Relaxed surfaces of SrTa2Bi4TeO11 (Pmc21)

Miller indices refer to the conventional cell with roughly a = 18.9 Å, b = 5.6 Å, c = 5.6 Å. A slab's termination, or an adsorbate's site, needn't be the most stable one. Unless it was free, the lattice is the bulk crystal's, which may come from another functional.

A (100) slab (16 Bi, 44 O, 4 Sr, 8 Ta and 4 Te atoms), relaxed in r2SCAN:
76
Lattice="7.8913 0 0 0.018 7.8912 0 0 0 34.4142" pbc="T T F"
Te 4.626 2.844 7.787
Te 4.649 6.77 7.759
Bi 3.186 0.817 9.442
Bi 3.13 4.823 9.473
Bi 6.714 0.865 9.739
Bi 6.806 4.805 9.75
O 6.947 2.829 10.756
O 0.802 0.828 10.888
O 4.843 0.927 10.881
O 4.901 4.813 10.86
O 6.824 6.808 10.852
O 2.822 2.917 10.961
O 0.73 4.861 10.977
O 2.887 6.71 11.031
Bi 0.834 2.703 12.061
Bi 0.833 6.778 12.056
Bi 4.46 2.707 12.305
Bi 4.693 6.467 12.296
O 7.154 0.979 13.236
O 2.972 1.381 13.261
O 3.467 4.819 13.279
O 6.646 5.202 13.263
Ta 6.963 1.055 15.049
Ta 6.932 5.01 15.067
O 1.074 5.111 15.066
O 3.159 6.993 15.056
Ta 3.007 1.028 15.157
O 5.024 1.177 15.156
O 7.086 3.058 15.205
Ta 3.009 4.97 15.166
O 1.075 1.012 15.457
O 2.981 3.058 15.464
O 6.952 7.006 15.477
O 5.037 4.973 15.558
O 3.236 0.951 17.159
Sr 1.022 3.016 17.204
Sr 4.975 2.994 17.201
O 2.9 5.204 17.151
Sr 1.038 6.939 17.213
Sr 4.977 6.961 17.21
O 6.837 1.258 17.263
O 7.191 4.897 17.255
O 1.083 1.028 18.856
O 2.997 3.061 18.937
O 6.936 7.003 18.95
O 5.029 4.957 18.958
Ta 6.946 1.024 19.248
O 3.149 7.003 19.209
Ta 2.977 1.065 19.347
O 5.011 1.165 19.349
Ta 6.961 4.974 19.257
O 1.087 5.123 19.259
O 7.095 3.047 19.358
Ta 3.027 5 19.365
O 7.404 0.873 21.135
O 2.691 1.256 21.151
O 3.218 4.924 21.178
O 6.927 5.326 21.153
Bi 0.738 2.522 22.118
Bi 0.523 6.652 22.109
Bi 4.77 2.832 22.358
Bi 4.789 6.648 22.354
O 4.667 0.915 23.437
O 6.823 2.764 23.383
O 4.756 4.773 23.526
O 0.907 4.873 23.534
O 6.776 6.862 23.453
O 0.947 0.868 23.554
O 2.869 2.862 23.563
O 3.01 6.774 23.658
Bi 2.851 0.859 24.664
Bi 2.777 4.811 24.675
Bi 7.067 0.877 24.941
Bi 7.14 4.763 24.972
Te 0.689 6.79 26.627
Te 0.694 2.824 26.655

A (100) slab (8 Bi, 22 O, 2 Sr, 4 Ta and 2 Te atoms), relaxed in r2SCAN with the first 20 atoms held:
38
Lattice="5.5736 0 0 0 5.5863 0 0 0 32.4289" pbc="T T F"
Ta 4.189 0.112 13.137
O 2.853 1.635 13.146
Ta 1.384 2.905 13.137
O 2.721 4.428 13.146
O 0.047 1.533 13.512
O 5.526 4.326 13.512
Sr 1.407 0.101 15.222
O 3.954 0.21 15.222
Sr 4.166 2.895 15.222
O 1.62 3.003 15.222
O 0.047 1.533 16.932
O 5.526 4.326 16.932
Ta 4.189 0.112 17.307
O 2.853 1.635 17.297
Ta 1.384 2.905 17.307
O 2.721 4.428 17.297
O 4.497 0.246 19.158
O 1.077 3.039 19.158
Bi 4.294 2.353 20.243
Bi 1.279 5.146 20.243
Bi 1.589 2.637 7.626
Bi 3.985 5.43 7.626
O 3.012 1.484 8.747
O 2.562 4.277 8.747
O 0.191 1.263 8.974
O 5.383 4.057 8.974
Bi 4.461 2.444 10.234
Bi 1.113 5.237 10.234
O 4.567 0.233 11.275
O 1.007 3.026 11.275
O 0.079 1.178 21.44
O 5.495 3.971 21.44
O 2.899 1.313 21.637
O 2.674 4.107 21.637
Bi 1.466 2.554 22.796
Bi 4.108 5.347 22.796
Te 2.163 0.125 25.158
Te 3.411 2.918 25.158

A (100) slab (8 Bi, 22 O, 2 Sr, 4 Ta and 2 Te atoms), relaxed in r2SCAN with the first 20 atoms held:
38
Lattice="5.5736 0 0 0 5.5863 0 0 0 32.4289" pbc="T T F"
Ta 4.189 0.112 13.137
O 2.853 1.635 13.146
Ta 1.384 2.905 13.137
O 2.721 4.428 13.146
O 0.047 1.533 13.512
O 5.526 4.326 13.512
Sr 1.407 0.101 15.222
O 3.954 0.21 15.222
Sr 4.166 2.895 15.222
O 1.62 3.003 15.222
O 0.047 1.533 16.932
O 5.526 4.326 16.932
Ta 4.189 0.112 17.307
O 2.853 1.635 17.297
Ta 1.384 2.905 17.307
O 2.721 4.428 17.297
O 4.497 0.246 19.158
O 1.077 3.039 19.158
Bi 4.294 2.353 20.243
Bi 1.279 5.146 20.243
Bi 1.606 2.627 7.61
Bi 3.968 5.42 7.61
O 2.998 1.457 8.77
O 2.576 4.25 8.77
O 0.188 1.267 8.968
O 5.386 4.06 8.968
Bi 4.455 2.452 10.217
Bi 1.118 5.245 10.217
O 4.562 0.232 11.284
O 1.011 3.025 11.284
O 0.086 1.175 21.432
O 5.487 3.969 21.432
O 2.918 1.342 21.664
O 2.656 4.135 21.664
Bi 1.466 2.558 22.807
Bi 4.107 5.351 22.807
Te 2.237 0.27 25.202
Te 3.337 3.063 25.202
